Relaxed structures: Si0.40625Ge0.5Sn0.09375/Si0.5Ge0.5 on Si0.5Ge0.5(001)

Each layer is strained to the substrate's lattice, and an alloy is one quasirandom cell.

Bulk Si0.40625Ge0.5Sn0.09375, strained in its (001) plane (16 Ge, 13 Si and 3 Sn atoms), relaxed in r2SCAN+rVV10:
32
Lattice="7.8362 0 0 0 7.8362 0 0 0 11.4271" pbc="T T T"
Si 0.004 0.037 0.65
Sn 0.098 3.898 0.603
Ge 3.796 3.826 0.732
Ge 3.926 0.076 0.771
Ge 1.912 0.021 2.136
Ge 5.937 0.027 2.149
Si 2.001 3.898 2.241
Sn 5.819 3.906 2.25
Ge 1.973 1.966 3.626
Ge 1.935 5.869 3.597
Ge 5.87 1.856 3.735
Ge 5.917 5.988 3.704
Si 3.9 1.937 5.055
Ge 0.027 1.952 5.089
Si 0.027 5.883 5.086
Ge 3.902 5.903 5.052
Ge 3.894 0.032 6.45
Si 0.024 7.825 6.427
Si 0.004 3.924 6.452
Ge 3.92 3.89 6.477
Ge 1.929 0.018 7.832
Ge 5.905 0.018 7.819
Si 1.911 3.897 7.852
Si 5.929 3.898 7.85
Si 1.879 5.88 9.133
Si 1.928 1.947 9.233
Si 5.897 1.965 9.25
Si 5.955 5.866 9.15
Si 0.007 1.844 10.578
Ge 3.896 1.945 10.641
Sn 3.903 5.875 10.64
Ge 0.011 6.003 10.575

A superlattice of the two layers (48 Ge, 43 Si and 5 Sn atoms), relaxed in r2SCAN:
96
Lattice="7.8362 0 0 0 7.8362 0 0 0 33.7197" pbc="T T T"
Si 0.001 0.005 0.745
Sn 0.104 3.912 0.679
Ge 3.796 3.928 0.653
Ge 3.915 7.823 0.722
Ge 1.939 -0.001 2.163
Si 2.05 3.914 2.249
Ge 5.9 7.822 2.169
Sn 5.778 3.932 2.251
Ge 2.013 1.968 3.619
Ge 1.95 5.862 3.629
Ge 5.839 1.857 3.71
Ge 5.907 5.978 3.748
Ge 0.026 1.956 5.047
Si 3.907 1.936 5.078
Si 0.033 5.876 5.099
Ge 3.902 5.9 5.094
Si 0.025 -0.001 6.413
Si 0.006 3.912 6.447
Ge 3.896 0.035 6.473
Ge 3.922 3.884 6.5
Ge 1.92 0.024 7.837
Ge 5.916 0.022 7.823
Si 1.906 3.892 7.857
Si 5.938 3.894 7.855
Si 1.874 5.88 9.132
Si 5.965 5.866 9.148
Si 1.925 1.95 9.239
Si 5.905 1.967 9.254
Si 0.009 1.849 10.584
Ge 3.899 1.947 10.633
Sn 3.908 5.873 10.632
Ge 0.012 6.001 10.58
Sn 0.095 3.898 12.041
Si 0.006 0.039 12.073
Ge 3.929 0.08 12.187
Ge 3.801 3.824 12.154
Ge 1.915 0.024 13.549
Ge 5.938 0.037 13.566
Si 2.009 3.898 13.665
Sn 5.815 3.898 13.688
Ge 1.976 1.962 15.046
Ge 1.944 5.877 15.007
Ge 5.911 6.001 15.112
Ge 5.872 1.847 15.178
Si 3.891 1.936 16.488
Ge 0.04 1.963 16.524
Si 0.028 5.877 16.469
Ge 3.905 5.909 16.47
Si 3.92 3.901 17.804
Si 0.007 3.957 17.848
Ge 3.885 0.028 17.914
Ge 0.038 7.797 17.909
Si 5.876 0.018 19.243
Si 1.977 3.949 19.17
Si 5.868 3.903 19.163
Si 1.965 7.81 19.307
Si 5.861 1.981 20.55
Ge 1.978 1.994 20.584
Si 1.995 5.846 20.585
Ge 5.845 5.859 20.571
Si 3.954 1.995 21.94
Ge 7.798 1.999 21.963
Ge 0.03 5.838 21.956
Si 3.895 5.842 21.963
Ge 3.92 0.005 23.3
Si 3.923 3.913 23.305
Si 7.832 3.92 23.361
Ge 7.835 7.835 23.36
Ge 1.971 3.885 24.703
Ge 5.865 3.948 24.705
Ge 1.977 0.033 24.772
Ge 5.859 7.806 24.773
Si 1.984 1.984 26.149
Ge 5.85 1.986 26.143
Si 5.847 5.849 26.142
Ge 1.984 5.853 26.146
Ge 0.025 1.996 27.531
Si 3.892 2.007 27.513
Si 3.948 5.828 27.512
Ge 7.797 5.839 27.531
Ge 3.926 7.835 28.818
Ge 7.819 0 28.933
Si 3.915 3.918 28.907
Si 7.831 3.916 28.958
Si 2 7.805 30.21
Si 5.824 0.03 30.267
Si 1.967 3.946 30.269
Si 5.861 3.886 30.275
Ge 2.005 1.916 31.583
Si 5.818 1.946 31.637
Si 1.997 5.918 31.589
Ge 5.824 5.889 31.624
Ge 7.821 1.828 32.942
Si 3.911 1.943 33.036
Si 3.865 5.891 33.015
Ge 0.038 6.008 32.952
